Relaxed surfaces of Zr2Ge3 (Pmmn)

Miller indices refer to the conventional cell with roughly a = 3.8 Å, b = 3.8 Å, c = 63.3 Å. A slab's termination, or an adsorbate's site, needn't be the most stable one. Unless it was free, the lattice is the bulk crystal's, which may come from another functional.

A (001) slab (30 Ge and 20 Zr atoms), relaxed in RPBE:
50
Lattice="3.863 0 0 0 3.8856 0 0 0 76.2909" pbc="T T F"
Ge 2.897 0.971 7.313
Ge 0.966 2.914 7.464
Zr 2.897 2.914 9.809
Ge 0.966 0.971 10.134
Ge 2.897 0.971 12.139
Zr 0.966 2.914 12.728
Zr 2.897 0.971 14.96
Ge 0.966 2.914 15.488
Ge 2.897 2.914 17.319
Zr 0.966 0.971 17.848
Zr 2.897 2.914 20.096
Ge 0.966 0.971 20.623
Ge 2.897 0.971 22.451
Zr 0.966 2.914 23.164
Ge 0.966 0.971 25.373
Ge 2.897 2.914 25.357
Zr 2.897 0.971 27.572
Ge 0.966 2.914 28.277
Ge 2.897 2.914 30.107
Zr 0.966 0.971 30.623
Zr 2.897 2.914 32.89
Ge 0.966 0.971 33.405
Ge 2.897 0.971 35.234
Zr 0.966 2.914 35.94
Ge 2.897 2.914 38.137
Ge 0.966 0.971 38.154
Zr 2.897 0.971 40.351
Ge 0.966 2.914 41.056
Ge 2.897 2.914 42.886
Zr 0.966 0.971 43.401
Zr 2.897 2.914 45.668
Ge 0.966 0.971 46.184
Ge 2.897 0.971 48.014
Zr 0.966 2.914 48.719
Ge 0.966 0.971 50.933
Ge 2.897 2.914 50.918
Zr 2.897 0.971 53.127
Ge 0.966 2.914 53.84
Ge 2.897 2.914 55.667
Zr 0.966 0.971 56.195
Zr 2.897 2.914 58.442
Ge 0.966 0.971 58.972
Ge 2.897 0.971 60.803
Zr 0.966 2.914 61.331
Zr 2.897 0.971 63.563
Ge 0.966 2.914 64.152
Ge 2.897 2.914 66.157
Zr 0.966 0.971 66.482
Ge 2.897 0.971 68.827
Ge 0.966 2.914 68.978

A (001) slab with H added as an adsorbate (60 Ge, 1 H and 40 Zr atoms), relaxed in RPBE with the first 92 atoms held:
101
Lattice="3.863 3.8856 0 -3.863 3.8856 0 0 0 76.2909" pbc="T T F"
Ge -0.966 0.971 6.063
Ge -0.966 4.857 6.063
Ge -2.897 2.914 6.214
Ge 0.966 2.914 6.214
Zr -0.966 2.914 8.559
Zr 2.897 2.914 8.559
Ge 0.966 0.971 8.884
Ge 0.966 4.857 8.884
Ge -0.966 0.971 10.889
Ge -0.966 4.857 10.889
Zr -2.897 2.914 11.478
Zr 0.966 2.914 11.478
Zr -0.966 0.971 13.71
Zr -0.966 4.857 13.71
Ge -2.897 2.914 14.238
Ge 0.966 2.914 14.238
Ge -0.966 2.914 16.069
Ge 2.897 2.914 16.069
Zr 0.966 0.971 16.598
Zr 0.966 4.857 16.598
Zr -0.966 2.914 18.846
Zr 2.897 2.914 18.846
Ge 0.966 0.971 19.373
Ge 0.966 4.857 19.373
Ge -0.966 0.971 21.201
Ge -0.966 4.857 21.201
Zr -2.897 2.914 21.914
Zr 0.966 2.914 21.914
Ge 0.966 0.971 24.123
Ge -0.966 2.914 24.107
Ge 2.897 2.914 24.107
Ge 0.966 4.857 24.123
Zr -0.966 0.971 26.322
Zr -0.966 4.857 26.322
Ge -2.897 2.914 27.027
Ge 0.966 2.914 27.027
Ge -0.966 2.914 28.857
Ge 2.897 2.914 28.857
Zr 0.966 0.971 29.373
Zr 0.966 4.857 29.373
Zr -0.966 2.914 31.64
Zr 2.897 2.914 31.64
Ge 0.966 0.971 32.155
Ge 0.966 4.857 32.155
Ge -0.966 0.971 33.984
Ge -0.966 4.857 33.984
Zr -2.897 2.914 34.69
Zr 0.966 2.914 34.69
Ge 0.966 0.971 36.904
Ge -0.966 2.914 36.887
Ge 2.897 2.914 36.887
Ge 0.966 4.857 36.904
Zr -0.966 0.971 39.101
Zr -0.966 4.857 39.101
Ge -2.897 2.914 39.806
Ge 0.966 2.914 39.806
Ge -0.966 2.914 41.636
Ge 2.897 2.914 41.636
Zr 0.966 0.971 42.151
Zr 0.966 4.857 42.151
Zr -0.966 2.914 44.418
Zr 2.897 2.914 44.418
Ge 0.966 0.971 44.934
Ge 0.966 4.857 44.934
Ge -0.966 0.971 46.764
Ge -0.966 4.857 46.764
Zr -2.897 2.914 47.469
Zr 0.966 2.914 47.469
Ge 0.966 0.971 49.683
Ge -0.966 2.914 49.668
Ge 2.897 2.914 49.668
Ge 0.966 4.857 49.683
Zr -0.966 0.971 51.877
Zr -0.966 4.857 51.877
Ge -2.897 2.914 52.59
Ge 0.966 2.914 52.59
Ge -0.966 2.914 54.417
Ge 2.897 2.914 54.417
Zr 0.966 0.971 54.945
Zr 0.966 4.857 54.945
Zr -0.966 2.914 57.192
Zr 2.897 2.914 57.192
Ge 0.966 0.971 57.722
Ge 0.966 4.857 57.722
Ge -0.966 0.971 59.553
Ge -0.966 4.857 59.553
Zr -2.897 2.914 60.081
Zr 0.966 2.914 60.081
Zr -0.966 0.971 62.313
Zr -0.966 4.857 62.313
Ge -2.897 2.914 62.902
Ge 0.966 2.914 62.902
Ge -1.013 2.914 64.798
Ge -0.918 6.8 64.798
Zr 0.966 1.014 65.333
Zr 0.966 4.814 65.333
Ge -0.966 0.971 67.505
Ge 0.966 2.914 67.531
Ge -0.966 4.857 67.505
Ge -2.897 2.914 67.987
H 0.966 2.914 69.09

A (001) slab with H added as an adsorbate (60 Ge, 1 H and 40 Zr atoms), relaxed in RPBE with the first 92 atoms held:
101
Lattice="3.863 3.8856 0 -3.863 3.8856 0 0 0 76.2909" pbc="T T F"
Ge -0.966 0.971 6.063
Ge -0.966 4.857 6.063
Ge -2.897 2.914 6.214
Ge 0.966 2.914 6.214
Zr -0.966 2.914 8.559
Zr 2.897 2.914 8.559
Ge 0.966 0.971 8.884
Ge 0.966 4.857 8.884
Ge -0.966 0.971 10.889
Ge -0.966 4.857 10.889
Zr -2.897 2.914 11.478
Zr 0.966 2.914 11.478
Zr -0.966 0.971 13.71
Zr -0.966 4.857 13.71
Ge -2.897 2.914 14.238
Ge 0.966 2.914 14.238
Ge -0.966 2.914 16.069
Ge 2.897 2.914 16.069
Zr 0.966 0.971 16.598
Zr 0.966 4.857 16.598
Zr -0.966 2.914 18.846
Zr 2.897 2.914 18.846
Ge 0.966 0.971 19.373
Ge 0.966 4.857 19.373
Ge -0.966 0.971 21.201
Ge -0.966 4.857 21.201
Zr -2.897 2.914 21.914
Zr 0.966 2.914 21.914
Ge 0.966 0.971 24.123
Ge -0.966 2.914 24.107
Ge 2.897 2.914 24.107
Ge 0.966 4.857 24.123
Zr -0.966 0.971 26.322
Zr -0.966 4.857 26.322
Ge -2.897 2.914 27.027
Ge 0.966 2.914 27.027
Ge -0.966 2.914 28.857
Ge 2.897 2.914 28.857
Zr 0.966 0.971 29.373
Zr 0.966 4.857 29.373
Zr -0.966 2.914 31.64
Zr 2.897 2.914 31.64
Ge 0.966 0.971 32.155
Ge 0.966 4.857 32.155
Ge -0.966 0.971 33.984
Ge -0.966 4.857 33.984
Zr -2.897 2.914 34.69
Zr 0.966 2.914 34.69
Ge 0.966 0.971 36.904
Ge -0.966 2.914 36.887
Ge 2.897 2.914 36.887
Ge 0.966 4.857 36.904
Zr -0.966 0.971 39.101
Zr -0.966 4.857 39.101
Ge -2.897 2.914 39.806
Ge 0.966 2.914 39.806
Ge -0.966 2.914 41.636
Ge 2.897 2.914 41.636
Zr 0.966 0.971 42.151
Zr 0.966 4.857 42.151
Zr -0.966 2.914 44.418
Zr 2.897 2.914 44.418
Ge 0.966 0.971 44.934
Ge 0.966 4.857 44.934
Ge -0.966 0.971 46.764
Ge -0.966 4.857 46.764
Zr -2.897 2.914 47.469
Zr 0.966 2.914 47.469
Ge 0.966 0.971 49.683
Ge -0.966 2.914 49.668
Ge 2.897 2.914 49.668
Ge 0.966 4.857 49.683
Zr -0.966 0.971 51.877
Zr -0.966 4.857 51.877
Ge -2.897 2.914 52.59
Ge 0.966 2.914 52.59
Ge -0.966 2.914 54.417
Ge 2.897 2.914 54.417
Zr 0.966 0.971 54.945
Zr 0.966 4.857 54.945
Zr -0.966 2.914 57.192
Zr 2.897 2.914 57.192
Ge 0.966 0.971 57.722
Ge 0.966 4.857 57.722
Ge -0.966 0.971 59.553
Ge -0.966 4.857 59.553
Zr -2.897 2.914 60.081
Zr 0.966 2.914 60.081
Zr -0.966 0.971 62.313
Zr -0.966 4.857 62.313
Ge -2.897 2.914 62.902
Ge 0.966 2.914 62.902
Ge -0.89 2.914 64.773
Ge 2.826 2.914 64.765
Zr -2.895 4.776 65.348
Zr 0.968 4.938 65.348
H 0.939 6.8 66.333
Ge -0.966 0.976 67.649
Ge -0.966 4.852 67.649
Ge 0.97 2.914 67.691
Ge 0.964 6.8 68.152

A (001) slab with OH added as an adsorbate (60 Ge, 1 H, 1 O and 40 Zr atoms), relaxed in RPBE with the first 92 atoms held:
102
Lattice="3.863 3.8856 0 -3.863 3.8856 0 0 0 76.2909" pbc="T T F"
Ge -0.966 0.971 6.063
Ge -0.966 4.857 6.063
Ge -2.897 2.914 6.214
Ge 0.966 2.914 6.214
Zr -0.966 2.914 8.559
Zr 2.897 2.914 8.559
Ge 0.966 0.971 8.884
Ge 0.966 4.857 8.884
Ge -0.966 0.971 10.889
Ge -0.966 4.857 10.889
Zr -2.897 2.914 11.478
Zr 0.966 2.914 11.478
Zr -0.966 0.971 13.71
Zr -0.966 4.857 13.71
Ge -2.897 2.914 14.238
Ge 0.966 2.914 14.238
Ge -0.966 2.914 16.069
Ge 2.897 2.914 16.069
Zr 0.966 0.971 16.598
Zr 0.966 4.857 16.598
Zr -0.966 2.914 18.846
Zr 2.897 2.914 18.846
Ge 0.966 0.971 19.373
Ge 0.966 4.857 19.373
Ge -0.966 0.971 21.201
Ge -0.966 4.857 21.201
Zr -2.897 2.914 21.914
Zr 0.966 2.914 21.914
Ge 0.966 0.971 24.123
Ge -0.966 2.914 24.107
Ge 2.897 2.914 24.107
Ge 0.966 4.857 24.123
Zr -0.966 0.971 26.322
Zr -0.966 4.857 26.322
Ge -2.897 2.914 27.027
Ge 0.966 2.914 27.027
Ge -0.966 2.914 28.857
Ge 2.897 2.914 28.857
Zr 0.966 0.971 29.373
Zr 0.966 4.857 29.373
Zr -0.966 2.914 31.64
Zr 2.897 2.914 31.64
Ge 0.966 0.971 32.155
Ge 0.966 4.857 32.155
Ge -0.966 0.971 33.984
Ge -0.966 4.857 33.984
Zr -2.897 2.914 34.69
Zr 0.966 2.914 34.69
Ge 0.966 0.971 36.904
Ge -0.966 2.914 36.887
Ge 2.897 2.914 36.887
Ge 0.966 4.857 36.904
Zr -0.966 0.971 39.101
Zr -0.966 4.857 39.101
Ge -2.897 2.914 39.806
Ge 0.966 2.914 39.806
Ge -0.966 2.914 41.636
Ge 2.897 2.914 41.636
Zr 0.966 0.971 42.151
Zr 0.966 4.857 42.151
Zr -0.966 2.914 44.418
Zr 2.897 2.914 44.418
Ge 0.966 0.971 44.934
Ge 0.966 4.857 44.934
Ge -0.966 0.971 46.764
Ge -0.966 4.857 46.764
Zr -2.897 2.914 47.469
Zr 0.966 2.914 47.469
Ge 0.966 0.971 49.683
Ge -0.966 2.914 49.668
Ge 2.897 2.914 49.668
Ge 0.966 4.857 49.683
Zr -0.966 0.971 51.877
Zr -0.966 4.857 51.877
Ge -2.897 2.914 52.59
Ge 0.966 2.914 52.59
Ge -0.966 2.914 54.417
Ge 2.897 2.914 54.417
Zr 0.966 0.971 54.945
Zr 0.966 4.857 54.945
Zr -0.966 2.914 57.192
Zr 2.897 2.914 57.192
Ge 0.966 0.971 57.722
Ge 0.966 4.857 57.722
Ge -0.966 0.971 59.553
Ge -0.966 4.857 59.553
Zr -2.897 2.914 60.081
Zr 0.966 2.914 60.081
Zr -0.966 0.971 62.313
Zr -0.966 4.857 62.313
Ge -2.897 2.914 62.902
Ge 0.966 2.914 62.902
Ge -1.009 2.904 64.815
Ge -0.922 6.789 64.815
Zr 0.966 4.795 65.257
Zr 0.966 1.011 65.38
Ge 0.966 2.915 67.519
Ge -0.918 4.847 67.557
Ge 2.849 4.847 67.557
Ge 0.966 6.715 67.641
O 0.966 2.689 69.357
H 0.966 3.56 69.793

A (001) slab with OH added as an adsorbate (60 Ge, 1 H, 1 O and 40 Zr atoms), relaxed in RPBE with the first 92 atoms held:
102
Lattice="3.863 3.8856 0 -3.863 3.8856 0 0 0 76.2909" pbc="T T F"
Ge -0.966 0.971 6.063
Ge -0.966 4.857 6.063
Ge -2.897 2.914 6.214
Ge 0.966 2.914 6.214
Zr -0.966 2.914 8.559
Zr 2.897 2.914 8.559
Ge 0.966 0.971 8.884
Ge 0.966 4.857 8.884
Ge -0.966 0.971 10.889
Ge -0.966 4.857 10.889
Zr -2.897 2.914 11.478
Zr 0.966 2.914 11.478
Zr -0.966 0.971 13.71
Zr -0.966 4.857 13.71
Ge -2.897 2.914 14.238
Ge 0.966 2.914 14.238
Ge -0.966 2.914 16.069
Ge 2.897 2.914 16.069
Zr 0.966 0.971 16.598
Zr 0.966 4.857 16.598
Zr -0.966 2.914 18.846
Zr 2.897 2.914 18.846
Ge 0.966 0.971 19.373
Ge 0.966 4.857 19.373
Ge -0.966 0.971 21.201
Ge -0.966 4.857 21.201
Zr -2.897 2.914 21.914
Zr 0.966 2.914 21.914
Ge 0.966 0.971 24.123
Ge -0.966 2.914 24.107
Ge 2.897 2.914 24.107
Ge 0.966 4.857 24.123
Zr -0.966 0.971 26.322
Zr -0.966 4.857 26.322
Ge -2.897 2.914 27.027
Ge 0.966 2.914 27.027
Ge -0.966 2.914 28.857
Ge 2.897 2.914 28.857
Zr 0.966 0.971 29.373
Zr 0.966 4.857 29.373
Zr -0.966 2.914 31.64
Zr 2.897 2.914 31.64
Ge 0.966 0.971 32.155
Ge 0.966 4.857 32.155
Ge -0.966 0.971 33.984
Ge -0.966 4.857 33.984
Zr -2.897 2.914 34.69
Zr 0.966 2.914 34.69
Ge 0.966 0.971 36.904
Ge -0.966 2.914 36.887
Ge 2.897 2.914 36.887
Ge 0.966 4.857 36.904
Zr -0.966 0.971 39.101
Zr -0.966 4.857 39.101
Ge -2.897 2.914 39.806
Ge 0.966 2.914 39.806
Ge -0.966 2.914 41.636
Ge 2.897 2.914 41.636
Zr 0.966 0.971 42.151
Zr 0.966 4.857 42.151
Zr -0.966 2.914 44.418
Zr 2.897 2.914 44.418
Ge 0.966 0.971 44.934
Ge 0.966 4.857 44.934
Ge -0.966 0.971 46.764
Ge -0.966 4.857 46.764
Zr -2.897 2.914 47.469
Zr 0.966 2.914 47.469
Ge 0.966 0.971 49.683
Ge -0.966 2.914 49.668
Ge 2.897 2.914 49.668
Ge 0.966 4.857 49.683
Zr -0.966 0.971 51.877
Zr -0.966 4.857 51.877
Ge -2.897 2.914 52.59
Ge 0.966 2.914 52.59
Ge -0.966 2.914 54.417
Ge 2.897 2.914 54.417
Zr 0.966 0.971 54.945
Zr 0.966 4.857 54.945
Zr -0.966 2.914 57.192
Zr 2.897 2.914 57.192
Ge 0.966 0.971 57.722
Ge 0.966 4.857 57.722
Ge -0.966 0.971 59.553
Ge -0.966 4.857 59.553
Zr -2.897 2.914 60.081
Zr 0.966 2.914 60.081
Zr -0.966 0.971 62.313
Zr -0.966 4.857 62.313
Ge -2.897 2.914 62.902
Ge 0.966 2.914 62.902
Ge -1.001 2.917 64.82
Ge -0.933 6.798 64.819
Zr 0.961 1.006 65.309
Zr 0.968 4.823 65.308
Ge -0.96 0.979 67.541
Ge 0.992 2.914 67.502
Ge -0.966 4.85 67.55
Ge 0.97 6.793 67.748
O 0.86 2.898 69.353
H 1.747 3.034 69.734
